Relaxed structures: I4/mmm TiH2(101) on P-3m1 Sb2Te(0001)

13 cells of TiH2(101) on 7 of Sb2Te(0001), with [17-1] along [5-4-10]; the film is strained by +4.5% and −0.9% in the plane and −2.0% along its normal. The learned potential PET-MAD placed the film on the substrate, for up to three pairs of terminations. DFT then relaxed up to 6 Å on each side of the interface, with the rest of the substrate held and the rest of the film rigid, and the same atoms of each slab alone.

The interface (104 H, 42 Sb, 21 Te and 52 Ti atoms), relaxed in r2SCAN+rVV10:
219
Lattice="-2.1579 11.2126 0 -8.6315 -7.4751 0 0 0 40.32" pbc="T T F"
Te -8.631 -4.982 7.172
Te -6.473 -1.245 7.172
Te -2.158 -1.245 7.172
Te -8.631 2.493 7.172
Te -4.315 2.493 7.172
Te -6.473 6.23 7.172
Te -2.158 6.23 7.172
Sb -8.627 -2.487 8.851
Sb -4.311 -2.487 8.851
Sb -6.469 1.251 8.851
Sb -2.153 1.251 8.851
Sb -8.627 4.988 8.851
Sb -4.311 4.988 8.851
Sb -2.153 8.726 8.851
Te -6.473 -3.736 10.814
Te -8.631 0.002 10.814
Te -4.315 0.002 10.814
Te 0.001 0.002 10.814
Te -6.473 3.739 10.814
Te -2.157 3.739 10.814
Te -4.315 7.477 10.814
Sb -8.632 -4.983 12.733
Sb -6.474 -1.246 12.733
Sb -2.158 -1.246 12.733
Sb -8.632 2.492 12.733
Sb -4.316 2.492 12.733
Sb -6.474 6.229 12.733
Sb -2.158 6.229 12.733
Te -8.632 -2.492 14.424
Te -4.316 -2.492 14.424
Te -6.474 1.246 14.424
Te -2.158 1.246 14.424
Te -8.632 4.983 14.424
Te -4.316 4.983 14.424
Te -2.158 8.721 14.424
Sb -6.474 -3.737 16.975
Sb -8.632 0 16.975
Sb -4.316 0 16.975
Sb 0 0 16.975
Sb -6.474 3.738 16.975
Sb -2.158 3.737 16.975
Sb -4.316 7.475 16.975
Sb -8.639 -4.978 18.5
Sb -2.155 -1.258 18.499
Sb -6.473 -1.248 18.504
Sb -8.62 2.495 18.5
Sb -4.317 2.495 18.488
Sb -6.467 6.226 18.489
Sb -2.163 6.223 18.494
Sb -2.132 1.226 20.529
Sb -8.683 4.97 20.532
Sb -2.163 8.77 20.531
Sb -4.375 -2.512 20.848
Sb -8.646 -2.43 20.841
Sb -6.437 1.232 20.841
Sb -4.327 4.997 21.241
Sb -0.004 0.004 22.061
Sb -6.561 -3.858 22.271
Sb -4.174 0.004 22.271
Sb -8.707 0.139 22.275
Sb -1.998 3.533 22.309
Sb -6.747 3.699 22.316
Sb -4.225 7.743 22.317
H -1.562 1.079 24.29
H -9.111 4.568 24.294
H -2.316 9.359 24.297
H -8.36 -3.783 24.4
H -3.332 -1.572 24.397
H -6.484 -1.226 24.381
H -7.767 1.677 24.399
H -5.066 -4.101 24.471
H -9.672 -1.02 24.477
H -4.71 1.437 24.46
H -2.928 3.992 24.591
H -5.906 4.303 24.594
H -4.144 6.714 24.6
Ti -0.011 0.021 24.894
Ti -3.221 0.285 24.949
Ti -6.803 -4.808 24.956
Ti -9.425 0.848 24.963
Ti -1.399 2.894 24.984
Ti -7.611 3.525 24.983
Ti -3.965 8.59 24.988
Ti -4.987 -2.275 25.096
Ti -8.13 -1.995 25.11
Ti -6.319 0.594 25.095
Ti -4.51 3.175 25.213
Ti -2.64 5.752 25.228
Ti -5.803 6.078 25.231
H -8.499 -5.634 25.552
H -1.688 -0.762 25.55
H -4.845 -0.465 25.646
H -7.981 -0.18 25.648
H -3.019 2.081 25.636
H -9.314 2.704 25.553
H -7.519 5.315 25.642
H -2.475 7.598 25.643
H -6.652 -3.045 25.65
H -6.198 2.415 25.672
H -1.161 4.673 25.677
H -5.647 7.905 25.677
H -4.332 4.995 25.754
H -0.09 -0.005 26.844
H -6.909 -4.889 26.894
H -3.239 0.269 26.894
H -6.403 0.57 26.949
H -9.541 0.867 26.898
H -1.417 2.849 26.917
H -7.744 3.452 26.915
H -4.057 8.63 26.92
H -5.064 -2.297 26.95
H -8.217 -2.024 26.958
H -4.58 3.144 27.034
H -2.734 5.743 27.045
H -5.91 6.041 27.045
Ti -8.562 -5.679 27.511
Ti -1.744 -0.766 27.516
Ti -9.409 2.682 27.511
Ti -6.734 -3.085 27.567
Ti -4.898 -0.476 27.567
Ti -8.076 -0.196 27.567
Ti -3.073 2.071 27.564
Ti -6.271 2.389 27.579
Ti -1.248 4.657 27.586
Ti -4.413 4.971 27.633
Ti -7.6 5.264 27.562
Ti -2.571 7.585 27.572
Ti -5.723 7.877 27.587
H -5.262 -4.137 28.137
H -8.404 -3.879 28.125
H -3.418 -1.526 28.126
H -6.591 -1.261 28.133
H -9.74 -0.98 28.139
H -1.594 1.026 28.117
H -4.772 1.329 28.137
H -7.945 1.621 28.125
H -2.928 3.888 28.148
H -6.118 4.202 28.146
H -9.264 4.48 28.117
H -4.254 6.805 28.15
H -2.437 9.397 28.118
H -8.709 -5.715 29.441
H -6.883 -3.127 29.441
H -1.903 -0.827 29.441
H -5.057 -0.54 29.441
H -8.211 -0.252 29.441
H -3.231 2.048 29.441
H -6.385 2.335 29.441
H -9.539 2.623 29.441
H -1.405 4.635 29.441
H -4.559 4.923 29.441
H -7.713 5.21 29.441
H -2.733 7.51 29.441
H -5.887 7.798 29.441
Ti -5.395 -4.182 30.013
Ti -8.549 -3.894 30.013
Ti -3.569 -1.594 30.013
Ti -6.723 -1.307 30.013
Ti -1.743 0.993 30.013
Ti -4.897 1.281 30.013
Ti -8.051 1.568 30.013
Ti -3.071 3.868 30.013
Ti -6.225 4.156 30.013
Ti -9.379 4.443 30.013
Ti -1.245 6.456 30.013
Ti -4.399 6.743 30.013
Ti -2.573 9.331 30.013
H -7.065 -4.954 30.627
H -5.239 -2.366 30.627
H -8.393 -2.079 30.627
H -0.26 -0.066 30.627
H -3.413 0.221 30.627
H -6.567 0.508 30.627
H -9.721 0.796 30.627
H -1.587 2.808 30.627
H -4.741 3.096 30.627
H -7.895 3.383 30.627
H -2.915 5.684 30.627
H -6.069 5.971 30.627
H -4.243 8.559 30.627
H -5.46 -4.205 31.914
H -8.614 -3.918 31.914
H -3.634 -1.617 31.914
H -6.788 -1.33 31.914
H -1.808 0.97 31.914
H -4.962 1.258 31.914
H -8.116 1.545 31.914
H -3.136 3.845 31.914
H -6.29 4.132 31.914
H -9.444 4.42 31.914
H -1.31 6.433 31.914
H -4.464 6.72 31.914
H -2.638 9.308 31.914
Ti -7.128 -4.973 32.464
Ti -5.302 -2.386 32.464
Ti -8.456 -2.098 32.464
Ti -0.322 -0.085 32.464
Ti -3.476 0.202 32.464
Ti -6.63 0.49 32.464
Ti -9.784 0.777 32.464
Ti -1.65 2.789 32.464
Ti -4.804 3.077 32.464
Ti -7.958 3.364 32.464
Ti -2.978 5.664 32.464
Ti -6.132 5.952 32.464
Ti -4.306 8.54 32.464
H -8.784 -5.739 33.228
H -6.959 -3.152 33.228
H -1.979 -0.852 33.228
H -5.133 -0.564 33.228
H -8.287 -0.277 33.228
H -3.307 2.023 33.228
H -6.461 2.311 33.228
H -9.614 2.598 33.228
H -1.481 4.611 33.228
H -4.635 4.898 33.228
H -7.788 5.186 33.228
H -2.809 7.486 33.228
H -5.963 7.773 33.228

The strained slab of I4/mmm TiH2(101) alone (104 H and 52 Ti atoms), relaxed in r2SCAN+rVV10:
156
Lattice="-2.1579 11.2126 0 -8.6315 -7.4751 0 0 0 22.4" pbc="T T F"
H -4.937 -3.953 6.71
H -8.091 -3.666 6.71
H -3.111 -1.366 6.71
H -6.265 -1.078 6.71
H -9.418 -0.791 6.71
H -1.285 1.222 6.71
H -4.439 1.509 6.71
H -7.593 1.797 6.71
H -2.613 4.097 6.71
H -5.767 4.384 6.71
H -8.921 4.672 6.71
H -3.941 6.972 6.71
H -2.115 9.559 6.71
Ti -6.589 -4.715 7.53
Ti -4.764 -2.127 7.53
Ti -7.917 -1.84 7.53
Ti -2.938 0.461 7.53
Ti -6.092 0.748 7.53
Ti -9.245 1.036 7.53
Ti -1.112 3.048 7.53
Ti -4.266 3.335 7.53
Ti -7.42 3.623 7.53
Ti -10.573 3.91 7.53
Ti -2.44 5.923 7.53
Ti -5.594 6.211 7.53
Ti -3.768 8.798 7.53
H -8.271 -5.494 8.06
H -6.445 -2.906 8.06
H -1.465 -0.606 8.06
H -4.619 -0.318 8.06
H -7.773 -0.031 8.06
H -2.793 2.269 8.06
H -5.947 2.557 8.06
H -9.101 2.844 8.06
H -0.967 4.856 8.06
H -4.121 5.144 8.06
H -7.275 5.432 8.06
H -2.295 7.732 8.06
H -5.449 8.019 8.06
H -8.559 -7.385 9.371
H -6.733 -4.798 9.371
H -4.907 -2.21 9.371
H -8.061 -1.923 9.371
H -3.081 0.377 9.371
H -6.235 0.665 9.371
H -9.389 0.952 9.371
H -1.255 2.965 9.371
H -4.409 3.252 9.371
H -7.563 3.54 9.371
H -2.583 5.84 9.371
H -5.737 6.127 9.371
H -3.911 8.715 9.371
Ti -8.415 -5.577 9.997
Ti -6.59 -2.99 9.997
Ti -1.61 -0.69 9.997
Ti -4.764 -0.402 9.997
Ti -7.917 -0.115 9.997
Ti -2.938 2.185 9.997
Ti -6.091 2.473 9.997
Ti -9.245 2.76 9.997
Ti -1.112 4.773 9.997
Ti -4.266 5.06 9.997
Ti -7.419 5.348 9.997
Ti -2.44 7.648 9.997
Ti -5.594 7.935 9.997
H -5.115 -4.054 10.56
H -8.269 -3.767 10.56
H -3.289 -1.467 10.56
H -6.443 -1.179 10.56
H -9.597 -0.892 10.56
H -1.464 1.121 10.56
H -4.617 1.408 10.56
H -7.771 1.696 10.56
H -2.791 3.996 10.56
H -5.945 4.283 10.56
H -9.099 4.571 10.56
H -4.119 6.871 10.56
H -2.293 9.458 10.56
H -8.568 -5.663 11.855
H -6.742 -3.075 11.855
H -1.762 -0.775 11.855
H -4.916 -0.488 11.855
H -8.07 -0.2 11.855
H -3.09 2.1 11.855
H -6.244 2.387 11.855
H -9.398 2.675 11.855
H -1.264 4.687 11.855
H -4.418 4.975 11.855
H -7.572 5.262 11.855
H -2.592 7.562 11.855
H -5.746 7.85 11.855
Ti -5.254 -4.13 12.428
Ti -8.407 -3.842 12.428
Ti -3.428 -1.542 12.428
Ti -6.582 -1.255 12.428
Ti -9.735 -0.967 12.428
Ti -1.602 1.045 12.428
Ti -4.756 1.333 12.428
Ti -7.909 1.62 12.428
Ti -2.93 3.92 12.428
Ti -6.083 4.208 12.428
Ti -9.237 4.495 12.428
Ti -4.258 6.795 12.428
Ti -2.432 9.383 12.428
H -6.924 -4.902 13.041
H -5.098 -2.314 13.041
H -8.252 -2.027 13.041
H -0.118 -0.014 13.041
H -3.272 0.273 13.041
H -6.426 0.561 13.041
H -9.58 0.848 13.041
H -1.446 2.861 13.041
H -4.6 3.148 13.041
H -7.754 3.436 13.041
H -2.774 5.736 13.041
H -5.928 6.023 13.041
H -4.102 8.611 13.041
H -5.319 -4.153 14.328
H -8.473 -3.865 14.328
H -3.493 -1.566 14.328
H -6.647 -1.278 14.328
H -9.801 -0.99 14.328
H -1.667 1.022 14.328
H -4.821 1.31 14.328
H -7.975 1.597 14.328
H -2.995 3.897 14.328
H -6.149 4.184 14.328
H -9.303 4.472 14.328
H -4.323 6.772 14.328
H -2.497 9.36 14.328
Ti -6.986 -4.921 14.878
Ti -5.161 -2.334 14.878
Ti -8.314 -2.046 14.878
Ti -0.181 -0.033 14.878
Ti -3.335 0.254 14.878
Ti -6.489 0.542 14.878
Ti -9.642 0.829 14.878
Ti -1.509 2.842 14.878
Ti -4.663 3.129 14.878
Ti -7.816 3.417 14.878
Ti -2.837 5.717 14.878
Ti -5.99 6.004 14.878
Ti -4.165 8.591 14.878
H -8.643 -5.687 15.642
H -6.817 -3.1 15.642
H -1.838 -0.8 15.642
H -4.991 -0.512 15.642
H -8.145 -0.225 15.642
H -3.166 2.075 15.642
H -6.319 2.363 15.642
H -9.473 2.65 15.642
H -1.34 4.663 15.642
H -4.493 4.95 15.642
H -7.647 5.238 15.642
H -2.667 7.538 15.642
H -5.821 7.825 15.642

The interface (104 H, 42 Sb, 21 Te and 52 Ti atoms), relaxed in r2SCAN+rVV10:
219
Lattice="-2.1579 11.2126 0 -8.6315 -7.4751 0 0 0 40.32" pbc="T T F"
Sb -8.627 -7.472 7.136
Sb -6.469 -3.735 7.136
Sb -8.627 0.003 7.136
Sb -4.311 0.003 7.136
Sb -6.469 3.74 7.136
Sb -2.154 3.74 7.136
Sb -4.311 7.478 7.136
Sb -8.626 -4.976 8.651
Sb -6.468 -1.238 8.651
Sb -2.152 -1.238 8.651
Sb -8.626 2.5 8.651
Sb -4.31 2.5 8.651
Sb -6.468 6.237 8.651
Sb -2.152 6.237 8.651
Sb -8.635 -2.494 10.953
Sb -4.319 -2.494 10.953
Sb -6.477 1.243 10.953
Sb -2.162 1.243 10.953
Sb -8.635 4.981 10.953
Sb -4.319 4.981 10.953
Sb -2.162 8.718 10.953
Sb -6.474 -3.737 12.467
Sb -8.632 0 12.467
Sb -4.316 0 12.467
Sb 0 0 12.467
Sb -6.474 3.738 12.467
Sb -2.158 3.737 12.467
Sb -4.316 7.475 12.467
Te -8.632 -4.983 15.017
Te -6.474 -1.246 15.017
Te -2.158 -1.246 15.017
Te -8.632 2.492 15.017
Te -4.316 2.492 15.017
Te -6.474 6.229 15.017
Te -2.158 6.229 15.017
Sb -8.632 -2.492 16.708
Sb -4.316 -2.492 16.708
Sb -6.474 1.246 16.708
Sb -2.158 1.246 16.708
Sb -8.632 4.983 16.708
Sb -4.316 4.983 16.708
Sb -2.158 8.721 16.708
Te -6.45 -3.755 18.625
Te -8.646 -0.087 18.646
Te -4.329 -0.01 18.642
Te -0.062 0.038 18.647
Te -4.33 7.487 18.625
Te -2.168 3.724 18.691
Te -6.407 3.767 18.657
Sb -8.646 2.488 20.431
Sb -8.65 -5.058 20.473
Sb -4.363 2.519 20.477
Sb -2.113 6.251 20.48
Sb -6.424 -1.302 20.748
Sb -2.275 -1.308 20.721
Sb -6.467 6.299 20.732
Te -2.114 8.791 22.146
Te -6.593 1.246 22.173
Te -8.612 4.858 22.164
Te -8.684 -2.368 22.313
Te -2.038 1.168 22.295
Te -4.409 4.89 22.346
Te -4.385 -2.562 23.086
H -10.258 3.473 24.348
H -8.858 0.586 24.358
H -7.07 3.236 24.359
H -6.249 -5.056 24.531
H -5.668 0.284 24.533
H -0.753 2.649 24.459
H -3.905 2.878 24.465
H -2.094 5.488 24.463
H -3.474 8.313 24.501
H -7.481 -2.26 24.623
H -2.627 -0.054 24.58
H -5.305 5.845 24.614
Ti -9.028 -1.237 25.046
Ti -0.959 0.79 25.031
Ti -7.186 1.388 24.996
Ti -5.407 3.983 25.039
Ti -8.593 4.279 24.995
Ti -1.761 9.095 24.994
Ti -7.768 -4.09 25.192
Ti -2.736 -1.834 25.237
Ti -5.874 -1.487 25.24
Ti -4.051 1.106 25.196
Ti -2.252 3.669 25.167
Ti -3.564 6.496 25.183
Ti -6.765 6.835 25.247
H -8.743 2.448 25.586
H -1.907 7.313 25.648
H -7.943 -5.916 25.65
H -9.251 -3.007 25.699
H -7.406 -0.404 25.669
H -2.41 1.869 25.697
H -5.584 2.183 25.656
H -3.769 4.705 25.695
H -6.944 5.006 25.668
H -5.038 7.546 25.737
H -3.237 10.194 25.66
H -6.147 -3.322 25.751
H -4.225 -0.672 25.753
H -4.406 -2.56 25.876
H -7.315 1.484 26.928
H -8.653 4.337 26.929
H -1.822 9.228 26.926
H -7.828 -3.992 27.03
H -9.13 -1.107 26.958
H -1 0.882 26.951
H -4.153 1.201 27.03
H -2.333 3.771 27.008
H -5.497 4.06 26.952
H -3.647 6.629 27.024
H -2.816 -1.695 27.07
H -5.982 -1.395 27.07
H -6.827 6.918 27.078
Ti -7.991 -5.816 27.595
Ti -9.32 -2.907 27.623
Ti -1.153 -0.916 27.605
Ti -7.498 -0.313 27.599
Ti -2.487 1.958 27.625
Ti -5.676 2.262 27.594
Ti -8.822 2.537 27.555
Ti -3.85 4.825 27.625
Ti -7.012 5.098 27.606
Ti -2 7.432 27.591
Ti -6.179 -3.223 27.671
Ti -4.321 -0.608 27.669
Ti -5.146 7.688 27.669
H -6.357 -5.04 28.188
H -4.515 -2.431 28.205
H -7.68 -2.118 28.187
H -2.664 0.16 28.189
H -5.855 0.466 28.186
H -8.999 0.751 28.166
H -0.854 2.753 28.183
H -4.025 3.024 28.181
H -7.191 3.307 28.166
H -10.312 3.601 28.166
H -2.2 5.63 28.181
H -5.362 5.88 28.186
H -3.5 8.498 28.186
H -8.105 -5.657 29.484
H -6.279 -3.07 29.484
H -9.433 -2.782 29.484
H -1.299 -0.77 29.484
H -4.453 -0.482 29.484
H -7.607 -0.195 29.484
H -2.627 2.105 29.484
H -5.781 2.393 29.484
H -8.935 2.68 29.484
H -3.955 4.98 29.484
H -7.109 5.268 29.484
H -2.129 7.568 29.484
H -5.283 7.855 29.484
Ti -6.448 -4.886 30.057
Ti -4.622 -2.298 30.057
Ti -7.776 -2.011 30.057
Ti -2.796 0.289 30.057
Ti -5.95 0.577 30.057
Ti -9.104 0.864 30.057
Ti -0.97 2.877 30.057
Ti -4.124 3.164 30.057
Ti -7.278 3.452 30.057
Ti -10.432 3.739 30.057
Ti -2.298 5.752 30.057
Ti -5.452 6.039 30.057
Ti -3.626 8.627 30.057
H -4.798 -4.113 30.67
H -7.952 -3.825 30.67
H -2.972 -1.525 30.67
H -6.126 -1.238 30.67
H -9.28 -0.95 30.67
H -1.146 1.062 30.67
H -4.3 1.35 30.67
H -7.454 1.637 30.67
H -2.474 3.937 30.67
H -5.628 4.225 30.67
H -8.782 4.512 30.67
H -3.802 6.812 30.67
H -1.976 9.4 30.67
H -6.501 -4.841 31.957
H -4.675 -2.253 31.957
H -7.829 -1.966 31.957
H -2.849 0.334 31.957
H -6.003 0.622 31.957
H -9.156 0.909 31.957
H -1.023 2.922 31.957
H -4.177 3.209 31.957
H -7.331 3.497 31.957
H -10.484 3.784 31.957
H -2.351 5.797 31.957
H -5.505 6.084 31.957
H -3.679 8.672 31.957
Ti -4.846 -4.068 32.508
Ti -8 -3.781 32.508
Ti -3.02 -1.481 32.508
Ti -6.174 -1.193 32.508
Ti -9.328 -0.906 32.508
Ti -1.194 1.107 32.508
Ti -4.348 1.394 32.508
Ti -7.502 1.682 32.508
Ti -2.522 3.982 32.508
Ti -5.676 4.269 32.508
Ti -8.83 4.557 32.508
Ti -3.85 6.857 32.508
Ti -2.024 9.444 32.508
H -8.164 -5.604 33.272
H -6.338 -3.017 33.272
H -9.492 -2.729 33.272
H -1.358 -0.717 33.272
H -4.512 -0.429 33.272
H -7.666 -0.142 33.272
H -2.686 2.159 33.272
H -5.84 2.446 33.272
H -8.994 2.734 33.272
H -4.014 5.034 33.272
H -7.168 5.321 33.272
H -2.188 7.621 33.272
H -5.342 7.909 33.272
